Relaxed surfaces of AlAsGe2O8 (Cmmm)

Miller indices refer to the conventional cell with roughly a = 6.2 Å, b = 6.2 Å, c = 5.7 Å. A slab's termination, or an adsorbate's site, needn't be the most stable one. Unless it was free, the lattice is the bulk crystal's, which may come from another functional.

A (010) slab (4 Al, 4 As, 8 Ge and 32 O atoms), relaxed in r2SCAN:
48
Lattice="5.6955 0 0 0 6.2025 0 0 0 25.5991" pbc="T T F"
O 1.484 0 6.878
O 4.211 0 6.878
Al 0 0 7.947
As 2.848 0 7.902
O 0 1.93 8.031
O 2.848 1.95 7.989
O 0 4.272 8.031
O 2.848 4.252 7.989
Ge 1.405 3.101 8.309
Ge 4.29 3.101 8.309
O 1.469 0 9.276
O 4.226 0 9.276
O 1.466 3.101 10.112
O 4.23 3.101 10.112
Ge 1.398 0 11.123
Ge 4.298 0 11.123
O 0 1.217 11.234
O 2.848 1.237 11.233
O 0 4.986 11.234
O 2.848 4.965 11.233
Al 0 3.101 11.34
As 2.848 3.101 11.352
O 1.472 3.101 12.489
O 4.223 3.101 12.489
O 1.472 0 13.11
O 4.223 0 13.11
As 2.848 0 14.247
Al 0 0 14.259
O 0 1.885 14.365
O 2.848 1.864 14.366
O 0 4.318 14.365
O 2.848 4.338 14.366
Ge 1.398 3.101 14.476
Ge 4.298 3.101 14.476
O 1.466 0 15.488
O 4.23 0 15.488
O 1.469 3.101 16.323
O 4.226 3.101 16.323
Ge 1.405 0 17.29
Ge 4.29 0 17.29
O 0 1.171 17.568
O 2.848 1.151 17.61
O 0 5.031 17.568
O 2.848 5.051 17.61
Al 0 3.101 17.652
As 2.848 3.101 17.697
O 1.484 3.101 18.721
O 4.211 3.101 18.721

A (110) slab (3 Al, 3 As, 6 Ge and 24 O atoms), relaxed in r2SCAN with the first 16 atoms held:
36
Lattice="4.3861 0 0 0 5.6955 0 0 0 26.5896" pbc="T T F"
O 3.047 0 10.847
O 3.058 2.848 10.857
O 0.839 1.472 11.346
O 0.839 4.224 11.346
Al 4.385 0 12.185
As 4.385 2.848 12.185
O 3.546 1.472 13.025
O 3.546 4.224 13.025
O 1.337 0 13.524
O 1.327 2.848 13.514
Ge 2.192 1.401 14.378
Ge 2.192 4.294 14.378
O 3.047 0 15.233
O 3.057 2.848 15.243
O 0.838 1.472 15.732
O 0.838 4.224 15.732
O 0.605 1.494 6.864
O 0.605 4.202 6.864
Al 0.071 0 7.824
As 0.097 2.848 7.801
O 3.408 1.462 8.573
O 3.408 4.233 8.573
O 1.288 0 9.169
O 1.26 2.848 9.166
Ge 2.198 1.398 9.993
Ge 2.198 4.297 9.993
Al 0 0 16.572
As 0.006 2.848 16.572
O 3.494 1.465 17.377
O 3.494 4.231 17.377
O 1.178 2.848 17.947
O 1.234 0 17.997
Ge 2.283 1.398 18.757
Ge 2.283 4.298 18.757
O 2.902 0 19.719
O 2.702 2.848 19.742

A (100) slab (4 Al, 4 As, 8 Ge and 32 O atoms), relaxed in r2SCAN:
48
Lattice="5.6955 0 0 0 6.2034 0 0 0 25.6701" pbc="T T F"
O 0 0 6.839
O 2.848 0 6.914
Ge 1.404 0 7.95
Ge 4.291 0 7.95
O 1.471 1.964 8.061
O 4.224 1.964 8.061
O 1.471 4.239 8.061
O 4.224 4.239 8.061
As 2.848 3.102 8.342
Al 0 3.102 8.352
O 0 0 9.282
O 2.848 0 9.377
O 0 3.102 10.142
O 2.848 3.102 10.095
Al 0 0 11.154
As 2.848 0 11.159
O 1.465 1.198 11.262
O 4.23 1.198 11.262
O 1.465 5.006 11.262
O 4.23 5.006 11.262
Ge 1.396 3.102 11.386
Ge 4.299 3.102 11.386
O 2.848 3.102 12.547
O 0 3.102 12.565
O 0 0 13.105
O 2.848 0 13.123
Ge 1.396 0 14.284
Ge 4.299 0 14.284
O 1.465 1.904 14.409
O 4.23 1.904 14.409
O 1.465 4.3 14.409
O 4.23 4.3 14.409
Al 0 3.102 14.516
As 2.848 3.102 14.511
O 0 0 15.528
O 2.848 0 15.575
O 2.848 3.102 16.293
O 0 3.102 16.388
Al 0 0 17.319
As 2.848 0 17.329
O 1.471 1.137 17.609
O 4.224 1.137 17.609
O 1.471 5.066 17.609
O 4.224 5.066 17.609
Ge 1.404 3.102 17.72
Ge 4.291 3.102 17.72
O 0 3.102 18.831
O 2.848 3.102 18.756

A (130) slab (6 Al, 6 As, 12 Ge and 48 O atoms), relaxed in r2SCAN with the first 32 atoms held:
72
Lattice="5.6955 0 0 0 9.8071 0 0 0 26.2221" pbc="T T F"
O 1.472 7.471 10.883
O 4.224 7.471 10.883
Ge 1.401 0.981 11.029
Ge 4.294 0.981 11.029
O 1.472 4.298 11.174
O 4.224 4.298 11.174
O 0 9.641 11.411
O 2.848 9.628 11.415
Al 0 7.846 12.009
As 2.848 7.846 12.009
O 0 6.051 12.608
O 2.848 6.064 12.603
O 1.472 1.587 12.845
O 4.224 1.587 12.845
Ge 1.401 4.904 12.99
Ge 4.294 4.904 12.99
O 1.472 8.221 13.135
O 4.224 8.221 13.135
O 2.848 3.744 13.377
O 0 3.757 13.372
Al 0 1.962 13.971
As 2.848 1.962 13.971
O 0 0.167 14.57
O 2.848 0.18 14.565
O 1.472 5.51 14.807
O 4.224 5.51 14.807
Ge 1.401 8.827 14.952
Ge 4.294 8.827 14.952
O 1.472 2.337 15.097
O 4.224 2.337 15.097
O 0 7.68 15.334
O 2.848 7.667 15.339
O 1.492 0.001 6.922
O 4.204 0.001 6.922
Al 0 9.778 8.019
As 2.848 9.784 7.988
O 0 7.949 8.488
O 2.848 7.995 8.457
O 1.496 3.524 8.921
O 4.2 3.524 8.921
O 1.459 0.38 9.225
O 4.236 0.38 9.225
O 2.848 5.784 9.157
Ge 1.408 6.898 9.162
Ge 4.288 6.898 9.162
O 0 5.735 9.297
Al 0 3.841 9.964
As 2.848 3.771 9.958
O 0 2.108 10.669
O 2.848 2.091 10.689
Al 0 5.923 15.924
As 2.848 5.922 15.924
O 0 4.123 16.616
O 2.848 4.182 16.607
O 1.464 9.432 16.746
O 4.231 9.432 16.746
Ge 1.407 2.91 16.827
Ge 4.289 2.91 16.827
O 1.467 6.27 17.046
O 4.229 6.27 17.046
O 0 1.898 17.415
O 2.848 2.042 17.507
Al 0 9.77 18.04
As 2.848 9.708 18.108
O 2.848 7.973 18.628
O 0 7.951 18.68
Ge 1.402 6.691 18.861
Ge 4.293 6.691 18.861
O 1.488 0.374 19.025
O 4.208 0.374 19.025
O 0 5.653 19.366
O 2.848 5.795 19.496

A (010) slab (6 Al, 6 As, 12 Ge and 48 O atoms), relaxed in r2SCAN with the first 24 atoms held:
72
Lattice="5.6955 0 0 0 6.2025 0 0 0 31.8025" pbc="T T F"
O 1.472 0 13.163
O 4.224 0 13.163
Al 0 0 14.35
As 2.848 0 14.35
O 0 1.893 14.35
O 2.848 1.878 14.35
Ge 1.401 3.101 14.35
Ge 4.294 3.101 14.35
O 0 4.31 14.35
O 2.848 4.324 14.35
O 1.472 0 15.537
O 4.224 0 15.537
O 1.472 3.101 16.265
O 4.224 3.101 16.265
Ge 1.401 0 17.452
Ge 4.294 0 17.452
O 0 1.209 17.452
O 2.848 1.223 17.452
Al 0 3.101 17.452
As 2.848 3.101 17.452
O 0 4.994 17.452
O 2.848 4.979 17.452
O 1.472 3.101 18.639
O 4.224 3.101 18.639
O 1.484 0 6.915
O 4.212 0 6.915
As 2.848 0 7.942
Al 0 0 7.984
O 0 1.93 8.028
O 2.848 1.951 7.987
O 0 4.272 8.028
O 2.848 4.251 7.987
Ge 1.405 3.101 8.288
Ge 4.29 3.101 8.288
O 1.47 0 9.316
O 4.226 0 9.316
O 1.466 3.101 10.092
O 4.229 3.101 10.092
Ge 1.397 0 11.187
Ge 4.299 0 11.187
O 0 1.221 11.254
O 2.848 1.245 11.253
Al 0 3.101 11.303
As 2.848 3.101 11.311
O 0 4.982 11.254
O 2.848 4.958 11.253
O 1.469 3.101 12.451
O 4.227 3.101 12.451
O 1.469 0 19.352
O 4.227 0 19.352
Al 0 0 20.5
As 2.848 0 20.491
O 0 1.88 20.548
O 2.848 1.856 20.549
O 0 4.322 20.548
O 2.848 4.346 20.549
Ge 1.397 3.101 20.616
Ge 4.299 3.101 20.616
O 1.466 0 21.71
O 4.229 0 21.71
O 1.47 3.101 22.487
O 4.226 3.101 22.487
Ge 1.405 0 23.514
Ge 4.29 0 23.514
O 0 1.171 23.774
O 2.848 1.15 23.816
Al 0 3.101 23.818
O 0 5.032 23.774
O 2.848 5.052 23.816
As 2.848 3.101 23.86
O 1.484 3.101 24.888
O 4.212 3.101 24.888
